Relaxed surfaces of CuPd5Se8 (C2/m)

Miller indices refer to the conventional cell with roughly a = 12.9 Å, b = 3.8 Å, c = 13.0 Å, beta = 120.1°. A slab's termination, or an adsorbate's site, needn't be the most stable one. Unless it was free, the lattice is the bulk crystal's, which may come from another functional.

A (001) slab (1 Cu, 5 Pd and 8 Se atoms), relaxed in RPBE with the first 6 atoms held:
14
Lattice="3.8927 0 0 1.9463 6.5712 0 0 0 23.2445" pbc="T T F"
Se 1.946 4.146 10.016
Pd 3.893 2.475 10.159
Se 1.946 0.669 10.448
Se 3.893 2.262 12.761
Pd 1.946 0.479 13.051
Se 1.946 5.4 13.232
Se 3.893 5.746 7.052
Se 3.893 2.444 7.524
Pd 1.946 4.071 7.462
Cu 1.946 6.558 8.68
Pd 1.946 3.158 14.424
Se 1.946 0.8 15.667
Pd 1.946 5.759 15.772
Se 3.893 4.095 16.202

A (001) slab (1 Cu, 5 Pd and 8 Se atoms), relaxed in RPBE with the first 7 atoms held:
14
Lattice="3.8927 0 0 1.9463 6.5712 0 0 0 23.2445" pbc="T T F"
Se 3.893 5.746 5.802
Pd 1.946 4.071 6.212
Se 3.893 2.444 6.274
Cu 1.946 6.558 7.43
Se 1.946 4.146 8.766
Pd 3.893 2.475 8.909
Se 1.946 0.669 9.198
Se 3.893 2.053 11.493
Se 1.946 5.077 11.484
Pd 1.946 0.22 11.69
Pd 1.946 2.979 12.968
Pd 1.946 5.565 14.237
Se 1.946 0.577 14.285
Se 3.893 3.918 14.686

A (001) slab with OH added as an adsorbate (2 Cu, 1 H, 1 O, 10 Pd and 16 Se atoms), relaxed in RPBE with the first 14 atoms held:
30
Lattice="1.9463 6.5712 0 -7.7854 0 0 0 0 23.2445" pbc="T T F"
Se -3.893 5.746 5.802
Se 0 5.746 5.802
Pd -5.839 4.071 6.212
Pd -1.946 4.071 6.212
Se -3.893 2.444 6.274
Se 0 2.444 6.274
Cu -5.839 6.558 7.43
Cu -1.946 6.558 7.43
Se -5.839 4.146 8.766
Se -1.946 4.146 8.766
Pd -3.893 2.475 8.909
Pd 0 2.475 8.909
Se -5.839 0.669 9.198
Se -1.946 0.669 9.198
Se 0.014 1.993 11.45
Se -3.897 2.075 11.52
Se -5.872 5.052 11.476
Se -1.939 5.069 11.481
Pd -5.859 0.198 11.691
Pd -1.96 0.228 11.678
Pd -1.828 2.999 12.947
Pd -5.989 2.983 12.991
Se -2.013 0.637 14.243
Se -5.937 0.636 14.286
Pd -2.019 5.616 14.336
Pd -5.946 5.631 14.392
Se -4.016 4.036 14.734
Se -0.095 3.974 14.768
O -4.05 3.453 16.504
H -4.251 4.246 17.035

A (001) slab with O2H added as an adsorbate (2 Cu, 1 H, 2 O, 10 Pd and 16 Se atoms), relaxed in RPBE with the first 14 atoms held:
31
Lattice="1.9463 6.5712 0 -7.7854 0 0 0 0 23.2445" pbc="T T F"
Se -3.893 5.746 5.802
Se 0 5.746 5.802
Pd -5.839 4.071 6.212
Pd -1.946 4.071 6.212
Se -3.893 2.444 6.274
Se 0 2.444 6.274
Cu -5.839 6.558 7.43
Cu -1.946 6.558 7.43
Se -5.839 4.146 8.766
Se -1.946 4.146 8.766
Pd -3.893 2.475 8.909
Pd 0 2.475 8.909
Se -5.839 0.669 9.198
Se -1.946 0.669 9.198
Se 0.018 1.978 11.436
Se -5.859 5.055 11.481
Se -1.933 5.079 11.493
Se -3.891 2.108 11.556
Pd -5.848 0.208 11.696
Pd -1.948 0.227 11.667
Pd -1.817 3.012 12.932
Pd -5.969 2.997 12.976
Se -1.98 0.598 14.216
Se -5.899 0.614 14.278
Pd -5.897 5.602 14.399
Pd -2.005 5.581 14.353
Se -0.052 3.933 14.75
Se -3.967 4.087 15.022
O -4.161 4.403 16.916
O -3.367 3.436 17.662
H -2.562 3.962 17.849

A (001) slab with O2H added as an adsorbate (2 Cu, 1 H, 2 O, 10 Pd and 16 Se atoms), relaxed in RPBE with the first 14 atoms held:
31
Lattice="1.9463 6.5712 0 -7.7854 0 0 0 0 23.2445" pbc="T T F"
Se -3.893 5.746 5.802
Se 0 5.746 5.802
Pd -5.839 4.071 6.212
Pd -1.946 4.071 6.212
Se -3.893 2.444 6.274
Se 0 2.444 6.274
Cu -5.839 6.558 7.43
Cu -1.946 6.558 7.43
Se -5.839 4.146 8.766
Se -1.946 4.146 8.766
Pd -3.893 2.475 8.909
Pd 0 2.475 8.909
Se -5.839 0.669 9.198
Se -1.946 0.669 9.198
Se -3.91 2.139 11.493
Se 0.013 2.132 11.509
Se -1.951 5.119 11.479
Pd -5.8 0.313 11.73
Pd -2.002 0.319 11.717
Se -5.849 5.293 11.924
Pd -1.968 3.007 13.009
Pd -5.82 2.999 13.075
Se -5.804 0.597 14.299
Se -1.999 0.59 14.276
Pd -1.961 5.566 14.349
Pd -5.851 5.545 14.488
Se -3.817 3.837 14.754
Se -0.108 3.853 14.754
O -5.649 5.698 16.57
O 1.089 6.389 17.233
H 0.492 5.658 17.5

A (001) slab (2 Cu, 10 Pd and 16 Se atoms), relaxed in RPBE with the first 14 atoms held:
28
Lattice="1.9463 6.5712 0 -7.7854 0 0 0 0 23.2445" pbc="T T F"
Se -3.893 5.746 5.802
Se 0 5.746 5.802
Pd -5.839 4.071 6.212
Pd -1.946 4.071 6.212
Se -3.893 2.444 6.274
Se 0 2.444 6.274
Cu -5.839 6.558 7.43
Cu -1.946 6.558 7.43
Se -5.839 4.146 8.766
Se -1.946 4.146 8.766
Pd -3.893 2.475 8.909
Pd 0 2.475 8.909
Se -5.839 0.669 9.198
Se -1.946 0.669 9.198
Se -3.893 2.032 11.489
Se 0.001 2.034 11.488
Se -5.839 5.066 11.479
Se -1.951 5.06 11.487
Pd -5.844 0.203 11.689
Pd -1.951 0.201 11.685
Pd -5.843 2.967 12.969
Pd -1.953 2.959 12.971
Pd -1.978 5.549 14.232
Pd -5.863 5.553 14.236
Se -5.864 0.563 14.282
Se -1.972 0.56 14.274
Se -3.933 3.911 14.69
Se -0.032 3.903 14.681

A (101) slab (3 Cu, 15 Pd and 24 Se atoms), relaxed in RPBE with the first 16 atoms held:
42
Lattice="3.8927 0 0 0 23.0326 0 0 0 23.6116" pbc="T T F"
Se 0 17.53 10.036
Se 1.946 11.347 10.358
Se 0 23.003 10.456
Pd 0 13.063 10.99
Pd 1.946 1.667 11.077
Se 0 3.194 11.727
Se 1.946 14.59 11.684
Pd 0 5.787 11.806
Cu 1.946 17.303 11.806
Se 0 8.379 11.885
Se 1.946 20.016 11.928
Pd 1.946 9.907 12.535
Pd 0 21.544 12.621
Se 0 11.603 13.155
Se 1.946 0.227 13.254
Se 0 17.076 13.575
Se 0 5.509 7.141
Se 1.946 17.43 7.338
Pd 1.946 7.072 7.62
Se 0 8.683 7.588
Pd 0 19.012 7.892
Se 1.946 20.597 7.9
Se 1.946 2.538 8.666
Se 0 14.364 8.797
Pd 1.946 22.885 8.82
Pd 0 4.141 9.297
Pd 1.946 15.89 9.448
Cu 0 9.767 9.653
Se 1.946 5.827 9.926
Se 1.946 5.746 13.686
Cu 0 1.807 13.958
Pd 1.946 18.716 14.164
Pd 0 7.433 14.315
Pd 1.946 11.721 14.792
Se 0 20.242 14.815
Se 1.946 9.036 14.946
Se 1.946 14.009 15.711
Pd 0 15.594 15.72
Se 0 2.89 16.024
Pd 1.946 4.502 15.992
Se 1.946 17.176 16.273
Se 0 6.065 16.47

A (101) slab (3 Cu, 15 Pd and 24 Se atoms), relaxed in RPBE with the first 24 atoms held:
42
Lattice="3.8927 0 0 0 23.0326 0 0 0 23.6116" pbc="T T F"
Se 0 5.509 5.891
Se 1.946 17.43 6.088
Se 0 8.683 6.338
Pd 1.946 7.072 6.37
Pd 0 19.012 6.642
Se 1.946 20.597 6.65
Se 1.946 2.538 7.416
Se 0 14.364 7.547
Pd 1.946 22.885 7.57
Pd 0 4.141 8.047
Pd 1.946 15.89 8.198
Cu 0 9.767 8.403
Se 1.946 5.827 8.676
Se 0 17.53 8.786
Se 1.946 11.347 9.108
Se 0 23.003 9.206
Pd 0 13.063 9.74
Pd 1.946 1.667 9.827
Se 1.946 14.59 10.434
Se 0 3.194 10.477
Pd 0 5.787 10.556
Se 0 8.379 10.635
Cu 1.946 17.303 10.556
Se 1.946 20.016 10.678
Pd 1.946 9.982 11.287
Pd 0 21.535 11.362
Se 0 11.666 11.946
Se 1.946 0.387 12.045
Se 0 16.987 12.179
Se 1.946 5.739 12.459
Pd 1.946 18.675 12.863
Cu 0 1.507 13.105
Pd 0 7.434 13.058
Se 0 20.198 13.521
Pd 1.946 11.747 13.567
Se 1.946 9.046 13.673
Pd 0 15.603 14.433
Se 1.946 14.027 14.481
Pd 1.946 4.521 14.804
Se 0 2.915 14.958
Se 1.946 17.181 14.965
Se 0 6.102 15.225

A (101) slab with OH added as an adsorbate (6 Cu, 1 H, 1 O, 30 Pd and 48 Se atoms), relaxed in RPBE with the first 48 atoms held:
86
Lattice="7.7854 0 0 0 23.0326 0 0 0 23.6116" pbc="T T F"
Se 0 5.509 5.891
Se 3.893 5.509 5.891
Se 1.946 17.43 6.088
Se 5.839 17.43 6.088
Se 0 8.683 6.338
Se 3.893 8.683 6.338
Pd 1.946 7.072 6.37
Pd 5.839 7.072 6.37
Pd 0 19.012 6.642
Pd 3.893 19.012 6.642
Se 1.946 20.597 6.65
Se 5.839 20.597 6.65
Se 1.946 2.538 7.416
Se 5.839 2.538 7.416
Se 0 14.364 7.547
Se 3.893 14.364 7.547
Pd 1.946 22.885 7.57
Pd 5.839 22.885 7.57
Pd 0 4.141 8.047
Pd 3.893 4.141 8.047
Pd 1.946 15.89 8.198
Pd 5.839 15.89 8.198
Cu 0 9.767 8.403
Cu 3.893 9.767 8.403
Se 1.946 5.827 8.676
Se 5.839 5.827 8.676
Se 0 17.53 8.786
Se 3.893 17.53 8.786
Se 1.946 11.347 9.108
Se 5.839 11.347 9.108
Se 0 23.003 9.206
Se 3.893 23.003 9.206
Pd 0 13.063 9.74
Pd 3.893 13.063 9.74
Pd 1.946 1.667 9.827
Pd 5.839 1.667 9.827
Se 1.946 14.59 10.434
Se 5.839 14.59 10.434
Se 0 3.194 10.477
Se 3.893 3.194 10.477
Pd 0 5.787 10.556
Pd 3.893 5.787 10.556
Se 0 8.379 10.635
Se 3.893 8.379 10.635
Cu 1.946 17.303 10.556
Cu 5.839 17.303 10.556
Se 1.946 20.016 10.678
Se 5.839 20.016 10.678
Pd 1.953 9.971 11.289
Pd 5.833 9.971 11.289
Pd 0 21.543 11.359
Pd 3.893 21.54 11.361
Se 0 11.608 11.806
Se 1.954 0.388 12.048
Se 5.832 0.388 12.048
Se 3.893 11.695 12.148
Se 0 17.044 12.147
Se 3.893 17.058 12.157
Se 1.952 5.718 12.459
Se 5.833 5.718 12.459
Pd 1.944 18.707 12.876
Pd 5.842 18.707 12.876
Pd 0 7.402 13.049
Cu 0 1.472 13.122
Cu 3.893 1.502 13.124
Pd 3.893 7.407 13.051
Se 0 20.229 13.532
Se 3.893 20.225 13.537
Se 1.947 9.004 13.657
Se 5.839 9.004 13.657
Pd 1.876 11.684 13.697
Pd 5.909 11.684 13.697
Se 1.953 14.182 13.835
Se 5.832 14.182 13.835
Pd 0 15.641 14.345
Pd 3.893 15.662 14.329
Pd 1.948 4.506 14.812
Pd 5.837 4.506 14.812
O 0 11.525 14.894
Se 0 2.9 14.961
Se 3.893 2.9 14.981
Se 1.939 17.188 14.978
Se 5.847 17.188 14.978
Se 0 6.087 15.221
Se 3.893 6.088 15.228
H 0 12.311 15.471

A (101) slab with OH added as an adsorbate (6 Cu, 1 H, 1 O, 30 Pd and 48 Se atoms), relaxed in RPBE with the first 48 atoms held:
86
Lattice="7.7854 0 0 0 23.0326 0 0 0 23.6116" pbc="T T F"
Se 0 5.509 5.891
Se 3.893 5.509 5.891
Se 1.946 17.43 6.088
Se 5.839 17.43 6.088
Se 0 8.683 6.338
Se 3.893 8.683 6.338
Pd 1.946 7.072 6.37
Pd 5.839 7.072 6.37
Pd 0 19.012 6.642
Pd 3.893 19.012 6.642
Se 1.946 20.597 6.65
Se 5.839 20.597 6.65
Se 1.946 2.538 7.416
Se 5.839 2.538 7.416
Se 0 14.364 7.547
Se 3.893 14.364 7.547
Pd 1.946 22.885 7.57
Pd 5.839 22.885 7.57
Pd 0 4.141 8.047
Pd 3.893 4.141 8.047
Pd 1.946 15.89 8.198
Pd 5.839 15.89 8.198
Cu 0 9.767 8.403
Cu 3.893 9.767 8.403
Se 1.946 5.827 8.676
Se 5.839 5.827 8.676
Se 0 17.53 8.786
Se 3.893 17.53 8.786
Se 1.946 11.347 9.108
Se 5.839 11.347 9.108
Se 0 23.003 9.206
Se 3.893 23.003 9.206
Pd 0 13.063 9.74
Pd 3.893 13.063 9.74
Pd 1.946 1.667 9.827
Pd 5.839 1.667 9.827
Se 1.946 14.59 10.434
Se 5.839 14.59 10.434
Se 0 3.194 10.477
Se 3.893 3.194 10.477
Pd 0 5.787 10.556
Pd 3.893 5.787 10.556
Se 0 8.379 10.635
Se 3.893 8.379 10.635
Cu 1.946 17.303 10.556
Cu 5.839 17.303 10.556
Se 1.946 20.016 10.678
Se 5.839 20.016 10.678
Pd 1.943 9.984 11.281
Pd 5.84 9.984 11.281
Pd 0.005 21.514 11.325
Pd 3.89 21.529 11.362
Se 3.891 11.669 11.947
Se 7.784 11.673 11.948
Se 2.135 0.39 12.063
Se 5.615 0.416 12.064
Se 0 17.019 12.187
Se 3.893 16.968 12.157
Se 1.939 5.74 12.447
Se 5.831 5.739 12.438
Pd 1.949 18.692 12.865
Pd 5.833 18.692 12.866
Cu 3.883 1.9 13.045
Pd 3.886 7.449 13.055
Pd 7.775 7.436 13.064
Cu 7.764 0.414 13.169
Se 3.89 20.198 13.543
Se 0 20.268 13.509
Pd 1.943 11.758 13.56
Pd 5.838 11.759 13.559
Se 1.935 9.064 13.669
Se 5.838 9.065 13.669
Pd -0.001 15.614 14.432
Pd 3.892 15.61 14.431
Se 1.944 14.034 14.486
Se 5.84 14.034 14.487
O 7.751 1.384 14.944
Se 3.856 3.094 15.031
Pd 1.949 4.702 14.977
Pd 5.777 4.685 14.973
Se 1.949 17.191 14.96
Se 5.835 17.191 14.96
Se 3.879 6.283 15.298
Se 7.753 6.284 15.361
Se 7.762 3.346 15.529
H 0.574 0.978 15.587

A (101) slab with OH added as an adsorbate (6 Cu, 1 H, 1 O, 30 Pd and 48 Se atoms), relaxed in RPBE with the first 48 atoms held:
86
Lattice="7.7854 0 0 0 23.0326 0 0 0 23.6116" pbc="T T F"
Se 0 5.509 5.891
Se 3.893 5.509 5.891
Se 1.946 17.43 6.088
Se 5.839 17.43 6.088
Se 0 8.683 6.338
Se 3.893 8.683 6.338
Pd 1.946 7.072 6.37
Pd 5.839 7.072 6.37
Pd 0 19.012 6.642
Pd 3.893 19.012 6.642
Se 1.946 20.597 6.65
Se 5.839 20.597 6.65
Se 1.946 2.538 7.416
Se 5.839 2.538 7.416
Se 0 14.364 7.547
Se 3.893 14.364 7.547
Pd 1.946 22.885 7.57
Pd 5.839 22.885 7.57
Pd 0 4.141 8.047
Pd 3.893 4.141 8.047
Pd 1.946 15.89 8.198
Pd 5.839 15.89 8.198
Cu 0 9.767 8.403
Cu 3.893 9.767 8.403
Se 1.946 5.827 8.676
Se 5.839 5.827 8.676
Se 0 17.53 8.786
Se 3.893 17.53 8.786
Se 1.946 11.347 9.108
Se 5.839 11.347 9.108
Se 0 23.003 9.206
Se 3.893 23.003 9.206
Pd 0 13.063 9.74
Pd 3.893 13.063 9.74
Pd 1.946 1.667 9.827
Pd 5.839 1.667 9.827
Se 1.946 14.59 10.434
Se 5.839 14.59 10.434
Se 0 3.194 10.477
Se 3.893 3.194 10.477
Pd 0 5.787 10.556
Pd 3.893 5.787 10.556
Se 0 8.379 10.635
Se 3.893 8.379 10.635
Cu 1.946 17.303 10.556
Cu 5.839 17.303 10.556
Se 1.946 20.016 10.678
Se 5.839 20.016 10.678
Pd 1.936 9.984 11.291
Pd 5.828 9.984 11.291
Pd 3.891 21.539 11.331
Pd 0.052 21.608 11.369
Se 2.112 0.27 11.988
Se 5.785 0.279 12.031
Se 3.88 11.673 11.956
Se 7.771 11.676 11.953
Se 3.855 16.764 12.016
Se 7.775 17.099 12.255
Se 1.899 5.748 12.441
Se 5.79 5.728 12.418
Cu 6.581 2.581 12.609
Pd 2.023 18.665 12.861
Pd 5.783 18.661 12.862
Cu 3.971 1.585 13.092
Pd 3.826 7.439 13.059
Pd 7.729 7.44 13.051
Se 3.918 20.182 13.524
Se 0.084 20.279 13.527
Pd 1.925 11.753 13.559
Pd 5.827 11.752 13.561
Se 5.788 9.044 13.673
Se 1.897 9.058 13.678
Pd 0 15.612 14.436
Pd 3.89 15.582 14.414
Se 1.934 14.02 14.5
Se 5.845 14.026 14.484
Se 7.599 2.888 14.709
Pd 1.768 4.511 14.749
H 0.311 22.324 14.666
Pd 5.653 4.516 14.791
Se 5.802 17.177 14.95
Se 3.712 2.908 14.979
Se 1.981 17.173 14.954
O 0.364 21.405 14.994
Se 3.73 6.082 15.226
Se 7.627 6.084 15.199

A (101) slab (6 Cu, 30 Pd and 48 Se atoms), relaxed in RPBE with the first 48 atoms held:
84
Lattice="7.7854 0 0 0 23.0326 0 0 0 23.6116" pbc="T T F"
Se 0 5.509 5.891
Se 3.893 5.509 5.891
Se 1.946 17.43 6.088
Se 5.839 17.43 6.088
Se 0 8.683 6.338
Se 3.893 8.683 6.338
Pd 1.946 7.072 6.37
Pd 5.839 7.072 6.37
Pd 0 19.012 6.642
Pd 3.893 19.012 6.642
Se 1.946 20.597 6.65
Se 5.839 20.597 6.65
Se 1.946 2.538 7.416
Se 5.839 2.538 7.416
Se 0 14.364 7.547
Se 3.893 14.364 7.547
Pd 1.946 22.885 7.57
Pd 5.839 22.885 7.57
Pd 0 4.141 8.047
Pd 3.893 4.141 8.047
Pd 1.946 15.89 8.198
Pd 5.839 15.89 8.198
Cu 0 9.767 8.403
Cu 3.893 9.767 8.403
Se 1.946 5.827 8.676
Se 5.839 5.827 8.676
Se 0 17.53 8.786
Se 3.893 17.53 8.786
Se 1.946 11.347 9.108
Se 5.839 11.347 9.108
Se 0 23.003 9.206
Se 3.893 23.003 9.206
Pd 0 13.063 9.74
Pd 3.893 13.063 9.74
Pd 1.946 1.667 9.827
Pd 5.839 1.667 9.827
Se 1.946 14.59 10.434
Se 5.839 14.59 10.434
Se 0 3.194 10.477
Se 3.893 3.194 10.477
Pd 0 5.787 10.556
Pd 3.893 5.787 10.556
Se 0 8.379 10.635
Se 3.893 8.379 10.635
Cu 1.946 17.303 10.556
Cu 5.839 17.303 10.556
Se 1.946 20.016 10.678
Se 5.839 20.016 10.678
Pd 1.946 9.984 11.287
Pd 5.839 9.984 11.287
Pd 0 21.541 11.362
Pd 3.893 21.538 11.361
Se 0 11.669 11.947
Se 3.893 11.67 11.948
Se 1.954 0.388 12.048
Se 5.831 0.388 12.048
Se 0 16.989 12.175
Se 3.893 16.988 12.174
Se 1.947 5.743 12.459
Se 5.839 5.743 12.459
Pd 1.947 18.679 12.86
Pd 5.839 18.679 12.86
Cu 0 1.497 13.106
Cu 3.893 1.53 13.103
Pd 0 7.442 13.056
Pd 3.893 7.441 13.057
Se 0 20.204 13.519
Se 3.893 20.204 13.521
Pd 1.946 11.755 13.563
Pd 5.839 11.755 13.563
Se 1.946 9.056 13.672
Se 5.839 9.056 13.672
Pd 0 15.603 14.43
Pd 3.893 15.603 14.431
Se 1.946 14.026 14.492
Se 5.839 14.026 14.492
Pd 1.946 4.532 14.802
Pd 5.839 4.532 14.802
Se 0 2.924 14.946
Se 3.893 2.929 14.96
Se 1.946 17.182 14.958
Se 5.839 17.182 14.958
Se 0 6.114 15.224
Se 3.893 6.112 15.227

A (101) slab with O2H added as an adsorbate (6 Cu, 1 H, 2 O, 30 Pd and 48 Se atoms), relaxed in RPBE with the first 48 atoms held:
87
Lattice="7.7854 0 0 0 23.0326 0 0 0 23.6116" pbc="T T F"
Se 0 5.509 5.891
Se 3.893 5.509 5.891
Se 1.946 17.43 6.088
Se 5.839 17.43 6.088
Se 0 8.683 6.338
Se 3.893 8.683 6.338
Pd 1.946 7.072 6.37
Pd 5.839 7.072 6.37
Pd 0 19.012 6.642
Pd 3.893 19.012 6.642
Se 1.946 20.597 6.65
Se 5.839 20.597 6.65
Se 1.946 2.538 7.416
Se 5.839 2.538 7.416
Se 0 14.364 7.547
Se 3.893 14.364 7.547
Pd 1.946 22.885 7.57
Pd 5.839 22.885 7.57
Pd 0 4.141 8.047
Pd 3.893 4.141 8.047
Pd 1.946 15.89 8.198
Pd 5.839 15.89 8.198
Cu 0 9.767 8.403
Cu 3.893 9.767 8.403
Se 1.946 5.827 8.676
Se 5.839 5.827 8.676
Se 0 17.53 8.786
Se 3.893 17.53 8.786
Se 1.946 11.347 9.108
Se 5.839 11.347 9.108
Se 0 23.003 9.206
Se 3.893 23.003 9.206
Pd 0 13.063 9.74
Pd 3.893 13.063 9.74
Pd 1.946 1.667 9.827
Pd 5.839 1.667 9.827
Se 1.946 14.59 10.434
Se 5.839 14.59 10.434
Se 0 3.194 10.477
Se 3.893 3.194 10.477
Pd 0 5.787 10.556
Pd 3.893 5.787 10.556
Se 0 8.379 10.635
Se 3.893 8.379 10.635
Cu 1.946 17.303 10.556
Cu 5.839 17.303 10.556
Se 1.946 20.016 10.678
Se 5.839 20.016 10.678
Pd 1.949 9.98 11.296
Pd 5.832 9.979 11.29
Pd 0.004 21.542 11.36
Pd 3.891 21.538 11.363
Se 7.784 11.631 11.84
Se 1.95 0.385 12.048
Se 5.832 0.386 12.048
Se 3.856 11.724 12.113
Se 0.01 17.018 12.152
Se 3.89 17.033 12.159
Se 1.941 5.707 12.459
Se 5.826 5.708 12.457
Pd 1.949 18.688 12.877
Pd 5.848 18.699 12.859
Pd 3.88 7.394 13.047
Pd 7.776 7.401 13.043
Cu 3.894 1.493 13.125
Cu 7.783 1.473 13.124
Se 0.008 20.217 13.527
Se 3.892 20.213 13.531
Se 5.813 8.99 13.646
Se 1.943 8.994 13.65
Pd 1.885 11.726 13.689
Pd 5.855 11.715 13.67
Se 5.84 14.211 13.696
Pd 0.029 15.613 14.387
Pd 3.896 15.641 14.369
Se 1.982 14.069 14.529
Pd 1.938 4.498 14.813
Pd 5.829 4.498 14.812
O 7.72 11.414 14.834
Se 5.859 17.189 14.936
Se 3.883 2.893 14.981
Se 7.777 2.892 14.97
Se 1.951 17.175 14.999
Se 3.883 6.079 15.226
Se 7.775 6.082 15.216
O 7.669 11.708 16.246
H 7.782 12.683 16.263

A (101) slab with O2H added as an adsorbate (6 Cu, 1 H, 2 O, 30 Pd and 48 Se atoms), relaxed in RPBE with the first 48 atoms held:
87
Lattice="7.7854 0 0 0 23.0326 0 0 0 23.6116" pbc="T T F"
Se 0 5.509 5.891
Se 3.893 5.509 5.891
Se 1.946 17.43 6.088
Se 5.839 17.43 6.088
Se 0 8.683 6.338
Se 3.893 8.683 6.338
Pd 1.946 7.072 6.37
Pd 5.839 7.072 6.37
Pd 0 19.012 6.642
Pd 3.893 19.012 6.642
Se 1.946 20.597 6.65
Se 5.839 20.597 6.65
Se 1.946 2.538 7.416
Se 5.839 2.538 7.416
Se 0 14.364 7.547
Se 3.893 14.364 7.547
Pd 1.946 22.885 7.57
Pd 5.839 22.885 7.57
Pd 0 4.141 8.047
Pd 3.893 4.141 8.047
Pd 1.946 15.89 8.198
Pd 5.839 15.89 8.198
Cu 0 9.767 8.403
Cu 3.893 9.767 8.403
Se 1.946 5.827 8.676
Se 5.839 5.827 8.676
Se 0 17.53 8.786
Se 3.893 17.53 8.786
Se 1.946 11.347 9.108
Se 5.839 11.347 9.108
Se 0 23.003 9.206
Se 3.893 23.003 9.206
Pd 0 13.063 9.74
Pd 3.893 13.063 9.74
Pd 1.946 1.667 9.827
Pd 5.839 1.667 9.827
Se 1.946 14.59 10.434
Se 5.839 14.59 10.434
Se 0 3.194 10.477
Se 3.893 3.194 10.477
Pd 0 5.787 10.556
Pd 3.893 5.787 10.556
Se 0 8.379 10.635
Se 3.893 8.379 10.635
Cu 1.946 17.303 10.556
Cu 5.839 17.303 10.556
Se 1.946 20.016 10.678
Se 5.839 20.016 10.678
Pd 1.945 9.966 11.284
Pd 5.83 9.98 11.292
Pd 0.002 21.54 11.36
Pd 3.893 21.546 11.359
Se 3.875 11.628 11.902
Se 1.93 0.388 12.048
Se 5.849 0.388 12.048
Se 0.021 11.686 12.01
Se 3.895 17.05 12.139
Se 0.007 17.072 12.154
Se 1.922 5.724 12.464
Se 5.82 5.71 12.461
Pd 1.957 18.711 12.879
Pd 5.842 18.714 12.874
Pd 3.885 7.412 13.048
Pd 7.756 7.395 13.048
Cu 3.893 1.46 13.125
Cu 7.784 1.516 13.121
Se 0.007 20.229 13.539
Se 3.898 20.233 13.534
Se 1.891 8.982 13.649
Se 5.847 9.022 13.647
Pd 5.92 11.729 13.656
Se 5.892 14.229 13.701
Pd 1.846 11.653 13.76
Se 1.943 14.181 13.834
Pd 3.914 15.637 14.327
Pd 0.025 15.682 14.334
Pd 1.93 4.508 14.811
Pd 5.823 4.505 14.816
Se 3.875 2.898 14.958
Se 7.771 2.903 14.985
Se 1.982 17.184 14.986
Se 5.843 17.195 14.973
Se 3.878 6.092 15.219
Se 7.766 6.084 15.232
O 3.06 11.261 15.414
O 4.366 11.869 15.452
H 4.166 12.83 15.521

A (101) slab (6 Cu, 30 Pd and 48 Se atoms), relaxed in RPBE with the first 48 atoms held:
84
Lattice="7.7854 0 0 0 23.0326 0 0 0 23.6116" pbc="T T F"
Se 0 5.509 5.891
Se 3.893 5.509 5.891
Se 1.946 17.43 6.088
Se 5.839 17.43 6.088
Se 0 8.683 6.338
Se 3.893 8.683 6.338
Pd 1.946 7.072 6.37
Pd 5.839 7.072 6.37
Pd 0 19.012 6.642
Pd 3.893 19.012 6.642
Se 1.946 20.597 6.65
Se 5.839 20.597 6.65
Se 1.946 2.538 7.416
Se 5.839 2.538 7.416
Se 0 14.364 7.547
Se 3.893 14.364 7.547
Pd 1.946 22.885 7.57
Pd 5.839 22.885 7.57
Pd 0 4.141 8.047
Pd 3.893 4.141 8.047
Pd 1.946 15.89 8.198
Pd 5.839 15.89 8.198
Cu 0 9.767 8.403
Cu 3.893 9.767 8.403
Se 1.946 5.827 8.676
Se 5.839 5.827 8.676
Se 0 17.53 8.786
Se 3.893 17.53 8.786
Se 1.946 11.347 9.108
Se 5.839 11.347 9.108
Se 0 23.003 9.206
Se 3.893 23.003 9.206
Pd 0 13.063 9.74
Pd 3.893 13.063 9.74
Pd 1.946 1.667 9.827
Pd 5.839 1.667 9.827
Se 1.946 14.59 10.434
Se 5.839 14.59 10.434
Se 0 3.194 10.477
Se 3.893 3.194 10.477
Pd 0 5.787 10.556
Pd 3.893 5.787 10.556
Se 0 8.379 10.635
Se 3.893 8.379 10.635
Cu 1.946 17.303 10.556
Cu 5.839 17.303 10.556
Se 1.946 20.016 10.678
Se 5.839 20.016 10.678
Pd 1.945 9.984 11.288
Pd 5.84 9.977 11.28
Pd 0.002 21.54 11.362
Pd 3.89 21.539 11.362
Se 0.008 11.659 11.944
Se 3.886 11.658 11.94
Se 1.951 0.391 12.049
Se 5.833 0.392 12.049
Se 0.004 17.013 12.172
Se 3.89 17.01 12.169
Se 1.948 5.742 12.466
Se 5.838 5.744 12.467
Pd 1.948 18.682 12.874
Pd 5.839 18.691 12.862
Cu 0 1.508 13.106
Cu 3.894 1.532 13.102
Pd 0.004 7.435 13.058
Pd 3.89 7.435 13.06
Se 0.004 20.209 13.525
Se 3.89 20.21 13.528
Pd 5.835 11.715 13.564
Pd 1.952 11.762 13.563
Se 5.839 9.048 13.667
Se 1.948 9.053 13.671
Se 5.839 14.156 13.905
Pd 0.02 15.624 14.393
Pd 3.876 15.627 14.394
Se 1.95 14.041 14.494
Pd 1.948 4.535 14.815
Pd 5.839 4.535 14.813
Se 0 2.929 14.951
Se 3.893 2.928 14.963
Se 1.948 17.183 15
Se 5.84 17.198 14.953
Se 0.001 6.117 15.233
Se 3.893 6.116 15.236
